Relaxed structures: Rh3NiGa2

A uniaxial stress strained Rh3NiGa2 along [1-100]. Positive strain is tensile. Indices refer to the conventional cell of the ordered crystal (P-3m1). On the cubic axes of the simpler crystal in which Ni and Ga aren't told apart, [1-100] is of the type <211>. The atoms and the rest of the lattice relaxed, so that the only stress is the imposed one.

Rh3NiGa2 (P-3m1), spin-polarized, relaxed in PBEsol (VASP):
{"group": "P-3m1", "cell": {"a": 4.186, "c": 5.126}, "sites": [["Ga", "2d", "1/3", "2/3", 0.6863], ["Ni", "1a", 0, 0, 0], ["Rh", "1b", 0, 0, 0.5], ["Rh", "2d", "1/3", "2/3", 0.1771]]}

Rh3NiGa2 (P-3m1), -1% uniaxial strain along [1-100], spin-polarized, relaxed in r2SCAN (VASP):
{"group": "C2/m", "cell": {"a": 7.215, "b": 4.226, "c": 5.167, "beta": 90.28}, "sites": [["Ga", "4i", 0.1673, 0.5, 0.6803], ["Ni", "2a", 0, 0, 0], ["Rh", "2c", 0, 0, 0.5], ["Rh", "4i", 0.1661, 0.5, 0.1699]]}

Rh3NiGa2 (P-3m1), -1% uniaxial strain along [1-100], spin-polarized, relaxed in PBEsol (VASP):
{"group": "C2/m", "cell": {"a": 7.177, "b": 4.209, "c": 5.136, "beta": 90.6}, "sites": [["Ga", "4i", 0.168, 0.5, 0.6861], ["Ni", "2a", 0, 0, 0], ["Rh", "2c", 0, 0, 0.5], ["Rh", "4i", 0.1654, 0.5, 0.1766]]}

Rh3NiGa2 (P-3m1), -2% uniaxial strain along [1-100], spin-polarized, relaxed in r2SCAN (VASP):
{"group": "C2/m", "cell": {"a": 7.143, "b": 4.243, "c": 5.187, "beta": 90.63}, "sites": [["Ga", "4i", 0.1682, 0.5, 0.6823], ["Ni", "2a", 0, 0, 0], ["Rh", "2c", 0, 0, 0.5], ["Rh", "4i", 0.1648, 0.5, 0.1725]]}

Rh3NiGa2 (P-3m1), -2% uniaxial strain along [1-100], spin-polarized, relaxed in PBEsol (VASP):
{"group": "C2/m", "cell": {"a": 7.105, "b": 4.23, "c": 5.15, "beta": 91.14}, "sites": [["Ga", "4i", 0.1692, 0.5, 0.6858], ["Ni", "2a", 0, 0, 0], ["Rh", "2c", 0, 0, 0.5], ["Rh", "4i", 0.1644, 0.5, 0.1759]]}

Rh3NiGa2 (P-3m1), -3% uniaxial strain along [1-100], spin-polarized, relaxed in r2SCAN (VASP):
{"group": "C2/m", "cell": {"a": 7.07, "b": 4.258, "c": 5.204, "beta": 90.89}, "sites": [["Ga", "4i", 0.1687, 0.5, 0.6829], ["Ni", "2a", 0, 0, 0], ["Rh", "2c", 0, 0, 0.5], ["Rh", "4i", 0.1645, 0.5, 0.1728]]}

Rh3NiGa2 (P-3m1), -3% uniaxial strain along [1-100], spin-polarized, relaxed in PBEsol (VASP):
{"group": "C2/m", "cell": {"a": 7.033, "b": 4.249, "c": 5.164, "beta": 91.6}, "sites": [["Ga", "4i", 0.1701, 0.5, 0.6856], ["Ni", "2a", 0, 0, 0], ["Rh", "2c", 0, 0, 0.5], ["Rh", "4i", 0.1637, 0.5, 0.1755]]}

Rh3NiGa2 (P-3m1), -3% uniaxial strain along [1-100], other dimensions held, spin-polarized, relaxed in r2SCAN (VASP):
{"group": "C2/m", "cell": {"a": 7.07, "b": 4.208, "c": 5.156, "beta": 90.0}, "sites": [["Ga", "4i", 0.1681, 0.5, 0.3189], ["Ni", "2a", 0, 0, 0], ["Rh", "2c", 0, 0, 0.5], ["Rh", "4i", 0.1651, 0.5, 0.8285]]}

Rh3NiGa2 (P-3m1), -3% uniaxial strain along [1-100], other dimensions held, spin-polarized, relaxed in PBEsol (VASP):
{"group": "C2/m", "cell": {"a": 7.032, "b": 4.185, "c": 5.126, "beta": 90.0}, "sites": [["Ga", "4i", 0.1685, 0.5, 0.3141], ["Ni", "2a", 0, 0, 0], ["Rh", "2c", 0, 0, 0.5], ["Rh", "4i", 0.1656, 0.5, 0.8236]]}
